Relaxed structures: Fm-3m Ag(110) on R-3m PtCoO2(01-12)

3 cells of Ag(110) on 2 of PtCoO2(01-12), with [1-10] along [2-1-10]; the film is strained by +0.6% and −2.5% in the plane and +0.7% along its normal. The learned potential PET-MAD placed the film on the substrate, for up to three pairs of terminations. DFT then relaxed up to 6 Å on each side of the interface, with the rest of the substrate held and the rest of the film rigid, and the same atoms of each slab alone.

The interface (Ag24Co10O20Pt10), relaxed in r2SCAN+rVV10:
64
Lattice="2.8154 0 0 0 12.3164 0 0 0 35.84" pbc="T T F"
O 1.41 2.413 6.813
O 1.41 8.571 6.813
Co 0.003 3.49 7.324
Co 0.003 9.648 7.324
Pt 1.409 0.534 7.368
Pt 1.409 6.692 7.368
O 1.41 4.723 7.78
O 1.41 10.881 7.78
O 0.001 3.092 9.129
O 0.001 9.25 9.129
Co 1.408 4.237 9.628
Co 1.408 10.396 9.628
Pt 2.814 1.155 9.672
Pt 2.814 7.313 9.672
O 0.001 5.376 10.166
O 0.001 11.535 10.166
O 1.409 3.728 11.456
O 1.409 9.886 11.456
Pt 1.408 1.792 11.978
Co 0 4.871 11.978
Pt 1.408 7.95 11.978
Co 0 11.029 11.978
O 1.408 6.022 12.497
O 1.408 12.18 12.498
O 2.815 4.375 13.801
O 0 10.529 13.796
Pt 0 2.441 14.313
Co 1.407 5.529 14.333
Pt 2.815 8.591 14.297
Co 1.408 11.679 14.332
O 0 0.513 14.832
O 2.815 6.675 14.838
O 1.407 5.047 16.146
O 1.408 11.18 16.156
Pt 1.407 3.1 16.638
Pt 1.407 9.206 16.599
Co 0.001 0.042 16.663
Co 2.814 6.218 16.699
O 1.409 1.173 17.179
O 1.407 7.308 17.202
Ag 2.807 4.524 18.809
Ag 2.809 9.169 18.989
Ag 2.799 0.748 19.213
Ag 1.398 6.799 20.026
Ag 1.395 2.804 20.525
Ag 1.396 11.02 20.497
Ag 2.803 4.95 21.759
Ag 2.802 8.816 21.763
Ag 2.804 0.743 21.966
Ag 1.394 2.851 23.324
Ag 1.394 6.887 23.289
Ag 1.394 10.935 23.313
Ag 2.802 0.734 24.74
Ag 2.802 4.839 24.74
Ag 2.802 8.944 24.74
Ag 1.397 2.786 26.175
Ag 1.397 6.891 26.175
Ag 1.397 10.997 26.175
Ag 2.802 0.733 27.675
Ag 2.802 4.839 27.675
Ag 2.802 8.944 27.675
Ag 1.392 2.785 29.012
Ag 1.392 6.891 29.012
Ag 1.392 10.996 29.012

The strained slab of Fm-3m Ag(110) alone (Ag24), relaxed in r2SCAN+rVV10:
24
Lattice="2.8154 0 0 0 12.3164 0 0 0 23.04" pbc="T T F"
Ag 2.798 0.767 6.519
Ag 2.798 4.873 6.519
Ag 2.798 8.978 6.519
Ag 1.392 2.82 7.859
Ag 1.392 6.925 7.859
Ag 1.392 11.03 7.859
Ag 2.8 0.766 9.361
Ag 2.8 4.871 9.361
Ag 2.8 8.977 9.361
Ag 1.391 2.818 10.794
Ag 1.391 6.923 10.794
Ag 1.391 11.029 10.794
Ag 2.797 0.764 12.249
Ag 2.797 4.87 12.249
Ag 2.797 8.975 12.249
Ag 1.392 2.817 13.684
Ag 1.392 6.922 13.684
Ag 1.392 11.028 13.684
Ag 2.797 0.764 15.183
Ag 2.797 4.87 15.183
Ag 2.797 8.975 15.183
Ag 1.387 2.816 16.521
Ag 1.387 6.922 16.521
Ag 1.387 11.027 16.521
